Relaxed surfaces of IrIn31Sb32 (Cm)

Miller indices refer to the conventional cell with roughly a = 30.4 Å, b = 9.2 Å, c = 15.9 Å, beta = 100.1°. A slab's termination, or an adsorbate's site, needn't be the most stable one. Unless it was free, the lattice is the bulk crystal's, which may come from another functional.

A (511) slab with H added as an adsorbate (HIn62Ir2Sb64), relaxed in RPBE with the first 64 atoms held:
129
Lattice="18.945 0 0 9.4177 26.8194 0 0 0 21.7787" pbc="T T F"
Sb 4.808 1.294 5.924
Sb 14.274 1.276 5.942
Sb 19.005 1.296 5.904
Sb 19.018 7.988 5.919
Sb 14.238 8.054 5.903
Sb 14.308 14.666 5.91
Sb 18.995 14.693 5.932
Sb 23.684 14.66 5.926
Sb 9.505 21.396 5.936
Sb 14.24 21.417 5.923
Sb 18.969 21.401 5.933
Sb 9.553 1.271 5.955
Sb 9.53 8.038 5.951
Sb 4.85 8.08 5.984
Sb 23.709 21.363 6.013
Sb 9.526 14.61 6.395
In 2.435 2.714 6.707
In 7.179 2.706 6.724
In 11.912 2.711 6.726
In 16.638 2.717 6.706
In 16.643 9.407 6.694
In 21.372 9.423 6.729
In 11.878 9.482 6.75
In 12.001 16.13 6.732
In 16.643 16.133 6.716
In 21.35 16.135 6.723
In 7.049 16.151 6.705
In 11.869 22.834 6.712
In 16.607 22.841 6.711
In 21.339 22.808 6.73
In 26.078 22.806 6.733
In 7.222 9.518 6.799
Sb 7.168 4.946 8.526
Sb 11.898 4.946 8.531
Sb 2.431 4.952 8.516
Sb 16.634 4.953 8.51
In 4.801 6.631 8.533
In 9.533 6.628 8.519
In 14.261 6.619 8.456
In 19.003 6.624 8.521
Sb 16.582 11.637 8.502
Sb 21.395 11.658 8.526
Sb 7.438 11.846 8.535
Sb 11.655 11.801 8.494
In 4.862 13.323 8.541
In 14.197 13.324 8.523
In 18.995 13.328 8.529
Sb 11.877 18.36 8.529
Sb 16.618 18.361 8.524
Sb 21.358 18.354 8.539
In 9.5 20.024 8.532
In 14.253 20.039 8.514
In 18.993 20.037 8.533
Sb 11.853 25.078 8.507
Sb 16.612 25.076 8.517
In 9.464 26.741 8.492
In 14.233 26.746 8.523
In 23.699 26.723 8.539
Ir 9.566 13.317 8.587
Sb 7.145 18.341 8.552
In 23.727 20.023 8.625
Sb 21.357 25.02 8.562
Sb 26.051 25.026 8.554
In 19.001 26.739 8.56
Sb 9.503 14.982 10.544
Sb 14.251 8.346 10.813
Sb 4.805 1.63 10.885
Sb 9.545 1.632 10.913
Sb 14.278 1.618 10.895
Sb 19.008 1.626 10.863
Sb 9.532 8.317 10.889
Sb 19.004 8.339 10.873
Sb 4.815 8.369 10.871
In 11.869 10.066 10.937
Sb 14.269 15.046 10.861
Sb 19.032 15.058 10.902
Sb 23.729 15.065 10.867
Sb 9.49 21.743 10.884
Sb 14.232 21.725 10.89
Sb 18.962 21.746 10.897
In 2.432 3.343 10.984
In 7.172 3.346 10.997
In 11.917 3.342 11.007
In 16.639 3.344 10.985
In 16.626 10.045 10.97
In 7.206 10.084 10.96
In 21.37 10.059 10.99
In 11.879 16.726 10.954
In 7.158 16.775 11.026
In 16.651 16.759 10.998
In 21.385 16.839 11.045
In 26.011 23.392 11.05
In 11.865 23.466 10.979
In 16.589 23.472 10.987
Sb 23.642 21.554 11.083
In 21.341 23.434 11.054
In 9.529 12.85 12.553
In 19.006 6.149 12.722
In 4.818 6.173 12.725
In 14.257 6.177 12.699
In 14.275 12.845 12.693
In 19.001 12.846 12.731
In 4.779 12.866 12.696
In 14.254 19.52 12.737
In 9.516 19.555 12.736
In 9.477 26.255 12.721
In 14.224 26.261 12.739
In 9.54 6.135 12.752
In 19.019 19.568 12.774
Ir 24.023 19.664 12.792
In 18.964 26.261 12.766
In 23.695 26.257 12.765
Sb 21.775 18.62 13.375
Sb 2.441 4.751 13.54
Sb 16.625 4.756 13.538
Sb 16.628 11.423 13.541
Sb 7.175 11.48 13.507
Sb 11.88 11.46 13.486
Sb 11.87 18.077 13.542
Sb 11.852 24.844 13.549
Sb 7.163 4.734 13.566
Sb 11.921 4.743 13.569
Sb 21.375 11.437 13.561
Sb 16.637 18.111 13.58
Sb 7.106 18.203 13.583
Sb 16.588 24.843 13.564
Sb 26.067 24.847 13.587
Sb 21.326 24.856 13.609
H 23.957 20.615 14.017

A (511) slab with H added as an adsorbate (HIn62Ir2Sb64), relaxed in RPBE with the first 64 atoms held:
129
Lattice="18.945 0 0 9.4177 26.8194 0 0 0 21.7787" pbc="T T F"
Sb 21.348 24.766 5.749
Sb 2.429 4.668 5.806
Sb 7.163 4.655 5.785
Sb 11.916 4.667 5.789
Sb 16.614 4.679 5.815
Sb 16.623 11.35 5.801
Sb 7.134 11.359 5.802
Sb 11.893 11.351 5.819
Sb 21.351 11.355 5.791
Sb 11.806 18.022 5.811
Sb 16.635 18.063 5.787
Sb 11.853 24.777 5.799
Sb 16.587 24.756 5.784
Sb 26.082 24.784 5.766
Sb 6.757 18.39 5.927
Sb 21.725 18.413 5.917
Ir 23.726 19.982 6.058
In 19.049 19.511 6.53
In 18.974 26.169 6.526
In 4.808 6.092 6.577
In 9.536 6.072 6.564
In 14.251 6.114 6.619
In 18.997 6.079 6.59
In 9.512 12.723 6.643
In 4.762 12.783 6.595
In 14.264 12.775 6.595
In 18.987 12.784 6.586
In 9.417 19.503 6.555
In 14.218 19.473 6.578
In 9.485 26.209 6.583
In 14.228 26.192 6.573
In 23.707 26.194 6.556
Sb 23.717 21.511 8.083
Sb 9.536 1.59 8.329
In 7.169 16.683 8.35
In 21.391 16.732 8.336
In 21.382 23.331 8.323
In 26.048 23.337 8.33
Sb 4.804 1.603 8.386
Sb 14.269 1.598 8.386
Sb 19.007 1.607 8.413
In 2.436 3.283 8.392
In 7.175 3.28 8.38
In 11.897 3.267 8.371
In 16.63 3.274 8.39
Sb 4.822 8.33 8.386
Sb 9.522 8.298 8.386
Sb 18.994 8.312 8.395
In 7.199 10.03 8.407
In 11.846 10.025 8.423
In 16.615 9.984 8.398
In 21.372 9.98 8.386
Sb 14.236 15.01 8.395
Sb 19.002 15.033 8.375
Sb 23.737 15.023 8.385
In 11.842 16.647 8.414
In 16.617 16.688 8.382
Sb 9.5 21.714 8.388
Sb 14.233 21.721 8.393
Sb 18.977 21.712 8.374
In 11.865 23.408 8.391
In 16.608 23.4 8.387
Sb 14.226 8.33 8.454
Sb 9.482 14.866 8.625
Sb 7.173 4.982 10.749
Sb 11.886 4.974 10.746
Sb 7.168 11.829 10.733
Sb 11.833 11.85 10.732
Ir 9.493 13.049 10.671
Sb 7.139 18.352 10.725
Sb 16.608 18.401 10.736
Sb 21.347 18.388 10.723
In 23.724 20.083 10.68
Sb 16.596 25.094 10.746
Sb 21.35 25.056 10.683
Sb 26.046 25.053 10.7
Sb 2.429 4.984 10.755
Sb 16.627 4.978 10.759
Sb 16.641 11.682 10.76
Sb 21.347 11.665 10.757
In 23.655 13.455 10.85
Sb 11.876 18.369 10.755
In 9.497 20.077 10.844
In 18.983 20.108 10.842
Sb 11.859 25.091 10.762
In 9.472 26.78 10.85
In 18.977 26.792 10.789
In 23.696 26.789 10.842
In 4.801 6.702 10.851
In 9.53 6.719 10.874
In 14.252 6.688 10.903
In 18.997 6.693 10.859
In 14.312 13.449 10.867
In 19.004 13.432 10.854
In 14.232 20.111 10.862
In 14.225 26.815 10.854
H 9.503 11.869 11.759
In 7.128 9.584 12.547
In 11.905 9.606 12.549
In 7.172 16.059 12.465
In 11.85 16.061 12.476
In 21.342 22.876 12.548
In 2.428 2.779 12.594
In 7.176 2.773 12.581
In 11.905 2.77 12.581
In 16.637 2.774 12.596
In 16.624 9.486 12.616
In 21.364 9.472 12.614
In 16.622 16.233 12.607
In 21.353 16.235 12.605
In 11.862 22.891 12.607
In 16.606 22.904 12.601
In 26.072 22.865 12.555
Sb 9.511 14.321 12.958
Sb 23.703 21.417 13.285
Sb 9.545 1.33 13.376
Sb 14.27 1.35 13.411
Sb 4.804 1.372 13.425
Sb 19.003 1.352 13.417
Sb 4.812 8.092 13.412
Sb 14.226 8.124 13.437
Sb 18.991 8.065 13.435
Sb 9.523 8.194 13.384
Sb 14.269 14.788 13.436
Sb 18.988 14.8 13.426
Sb 23.702 14.781 13.423
Sb 9.493 21.469 13.413
Sb 14.239 21.492 13.434
Sb 18.976 21.485 13.414

A (511) slab with CO added as an adsorbate (CIn62Ir2OSb64), relaxed in RPBE with the first 64 atoms held:
130
Lattice="18.945 0 0 9.4177 26.8194 0 0 0 21.7787" pbc="T T F"
Sb 4.808 1.294 5.924
Sb 14.274 1.276 5.942
Sb 19.005 1.296 5.904
Sb 19.018 7.988 5.919
Sb 14.238 8.054 5.903
Sb 14.308 14.666 5.91
Sb 18.995 14.693 5.932
Sb 23.684 14.66 5.926
Sb 9.505 21.396 5.936
Sb 14.24 21.417 5.923
Sb 18.969 21.401 5.933
Sb 9.553 1.271 5.955
Sb 9.53 8.038 5.951
Sb 4.85 8.08 5.984
Sb 23.709 21.363 6.013
Sb 9.526 14.61 6.395
In 2.435 2.714 6.707
In 7.179 2.706 6.724
In 11.912 2.711 6.726
In 16.638 2.717 6.706
In 16.643 9.407 6.694
In 21.372 9.423 6.729
In 11.878 9.482 6.75
In 12.001 16.13 6.732
In 16.643 16.133 6.716
In 21.35 16.135 6.723
In 7.049 16.151 6.705
In 11.869 22.834 6.712
In 16.607 22.841 6.711
In 21.339 22.808 6.73
In 26.078 22.806 6.733
In 7.222 9.518 6.799
Sb 7.168 4.946 8.526
Sb 11.898 4.946 8.531
Sb 2.431 4.952 8.516
Sb 16.634 4.953 8.51
In 4.801 6.631 8.533
In 9.533 6.628 8.519
In 14.261 6.619 8.456
In 19.003 6.624 8.521
Sb 16.582 11.637 8.502
Sb 21.395 11.658 8.526
Sb 7.438 11.846 8.535
Sb 11.655 11.801 8.494
In 4.862 13.323 8.541
In 14.197 13.324 8.523
In 18.995 13.328 8.529
Sb 11.877 18.36 8.529
Sb 16.618 18.361 8.524
Sb 21.358 18.354 8.539
In 9.5 20.024 8.532
In 14.253 20.039 8.514
In 18.993 20.037 8.533
Sb 11.853 25.078 8.507
Sb 16.612 25.076 8.517
In 9.464 26.741 8.492
In 14.233 26.746 8.523
In 23.699 26.723 8.539
Ir 9.566 13.317 8.587
Sb 7.145 18.341 8.552
In 23.727 20.023 8.625
Sb 21.357 25.02 8.562
Sb 26.051 25.026 8.554
In 19.001 26.739 8.56
Sb 9.51 14.975 10.548
Sb 14.248 8.343 10.815
Sb 4.803 1.631 10.885
Sb 9.54 1.645 10.901
Sb 14.28 1.625 10.89
Sb 19.008 1.628 10.861
Sb 9.527 8.316 10.889
Sb 18.999 8.336 10.874
Sb 4.808 8.365 10.873
In 11.865 10.063 10.933
Sb 14.259 15.039 10.865
Sb 19.01 15.049 10.897
Sb 23.715 15.06 10.883
Sb 14.237 21.732 10.885
Sb 18.976 21.744 10.904
Sb 9.504 21.772 10.862
In 2.431 3.344 10.983
In 11.918 3.345 11.006
In 16.64 3.347 10.983
In 7.166 3.351 10.995
In 16.621 10.044 10.967
In 7.199 10.081 10.954
In 21.364 10.056 10.986
In 7.148 16.746 10.98
In 11.873 16.724 10.955
In 16.631 16.755 10.993
In 21.369 16.822 11.024
In 11.886 23.483 10.982
In 16.606 23.467 10.989
Sb 23.694 21.549 11.108
In 21.387 23.412 11.062
In 26.014 23.404 11.05
In 9.524 12.84 12.55
In 19.003 6.147 12.724
In 4.812 6.17 12.726
In 14.254 6.174 12.7
In 14.267 12.836 12.697
In 18.991 12.841 12.731
In 4.771 12.854 12.708
In 14.22 19.535 12.735
In 9.61 19.573 12.684
In 9.477 26.261 12.721
In 14.227 26.262 12.739
In 18.959 26.273 12.744
In 9.536 6.134 12.752
In 18.918 19.571 12.787
In 23.694 26.266 12.759
Ir 23.61 19.873 13.135
Sb 6.918 18.613 13.236
Sb 2.437 4.747 13.541
Sb 16.622 4.753 13.54
Sb 16.621 11.417 13.543
Sb 7.171 11.473 13.506
Sb 11.872 11.451 13.486
Sb 21.467 18.368 13.506
Sb 7.159 4.733 13.567
Sb 11.918 4.741 13.57
Sb 21.362 11.43 13.56
Sb 11.867 18.06 13.566
Sb 16.573 18.103 13.58
Sb 16.593 24.848 13.56
Sb 11.853 24.852 13.552
Sb 21.316 24.882 13.592
Sb 26.068 24.856 13.586
C 22.853 20.99 14.375
O 22.536 21.698 15.252

A (511) slab with CO added as an adsorbate (CIn62Ir2OSb64), relaxed in RPBE with the first 64 atoms held:
130
Lattice="18.945 0 0 9.4177 26.8194 0 0 0 21.7787" pbc="T T F"
Sb 4.808 1.294 5.924
Sb 14.274 1.276 5.942
Sb 19.005 1.296 5.904
Sb 19.018 7.988 5.919
Sb 14.238 8.054 5.903
Sb 14.308 14.666 5.91
Sb 18.995 14.693 5.932
Sb 23.684 14.66 5.926
Sb 9.505 21.396 5.936
Sb 14.24 21.417 5.923
Sb 18.969 21.401 5.933
Sb 9.553 1.271 5.955
Sb 9.53 8.038 5.951
Sb 4.85 8.08 5.984
Sb 23.709 21.363 6.013
Sb 9.526 14.61 6.395
In 2.435 2.714 6.707
In 7.179 2.706 6.724
In 11.912 2.711 6.726
In 16.638 2.717 6.706
In 16.643 9.407 6.694
In 21.372 9.423 6.729
In 11.878 9.482 6.75
In 12.001 16.13 6.732
In 16.643 16.133 6.716
In 21.35 16.135 6.723
In 7.049 16.151 6.705
In 11.869 22.834 6.712
In 16.607 22.841 6.711
In 21.339 22.808 6.73
In 26.078 22.806 6.733
In 7.222 9.518 6.799
Sb 7.168 4.946 8.526
Sb 11.898 4.946 8.531
Sb 2.431 4.952 8.516
Sb 16.634 4.953 8.51
In 4.801 6.631 8.533
In 9.533 6.628 8.519
In 14.261 6.619 8.456
In 19.003 6.624 8.521
Sb 16.582 11.637 8.502
Sb 21.395 11.658 8.526
Sb 7.438 11.846 8.535
Sb 11.655 11.801 8.494
In 4.862 13.323 8.541
In 14.197 13.324 8.523
In 18.995 13.328 8.529
Sb 11.877 18.36 8.529
Sb 16.618 18.361 8.524
Sb 21.358 18.354 8.539
In 9.5 20.024 8.532
In 14.253 20.039 8.514
In 18.993 20.037 8.533
Sb 11.853 25.078 8.507
Sb 16.612 25.076 8.517
In 9.464 26.741 8.492
In 14.233 26.746 8.523
In 23.699 26.723 8.539
Ir 9.566 13.317 8.587
Sb 7.145 18.341 8.552
In 23.727 20.023 8.625
Sb 21.357 25.02 8.562
Sb 26.051 25.026 8.554
In 19.001 26.739 8.56
Sb 9.47 14.993 10.539
Sb 19.019 1.646 10.847
Sb 14.244 8.343 10.815
Sb 4.81 1.63 10.886
Sb 9.55 1.63 10.914
Sb 14.278 1.625 10.889
Sb 9.527 8.316 10.889
Sb 18.998 8.337 10.874
Sb 4.811 8.367 10.871
In 11.862 10.065 10.934
Sb 14.237 15.037 10.864
Sb 18.981 15.027 10.904
Sb 23.717 15.059 10.881
Sb 9.498 21.731 10.903
Sb 14.233 21.731 10.883
Sb 18.971 21.783 10.866
In 2.443 3.35 10.982
In 7.176 3.344 10.995
In 11.917 3.344 11.005
In 16.64 3.347 10.983
In 16.618 10.042 10.967
In 7.201 10.084 10.957
In 21.364 10.055 10.987
In 11.854 16.726 10.955
In 16.615 16.743 10.988
In 7.125 16.794 11.009
In 21.344 16.763 10.986
In 11.857 23.461 10.977
In 16.58 23.483 10.991
Sb 23.731 21.555 11.111
In 21.41 23.402 11.06
In 26.03 23.408 11.053
In 9.513 12.854 12.537
In 19.006 6.148 12.724
In 4.817 6.172 12.726
In 14.256 6.175 12.701
In 14.257 12.836 12.698
In 18.978 12.823 12.742
In 4.766 12.855 12.707
In 14.227 19.527 12.726
In 18.858 19.595 12.696
In 9.505 26.288 12.705
In 14.231 26.258 12.737
In 9.54 6.135 12.752
In 9.544 19.543 12.778
In 18.985 26.249 12.758
In 23.718 26.266 12.757
Sb 21.552 18.632 13.219
Ir 23.813 19.898 13.157
Sb 2.442 4.751 13.541
Sb 16.624 4.755 13.538
Sb 16.605 11.406 13.548
Sb 7.168 11.479 13.507
Sb 11.856 11.461 13.483
Sb 6.99 18.36 13.489
Sb 11.858 24.851 13.541
Sb 7.163 4.732 13.565
Sb 11.92 4.741 13.569
Sb 21.362 11.426 13.563
Sb 11.884 18.057 13.559
Sb 16.59 18.101 13.585
Sb 16.6 24.847 13.566
Sb 21.352 24.853 13.598
Sb 26.107 24.895 13.578
C 24.661 21.005 14.351
O 25.042 21.709 15.207
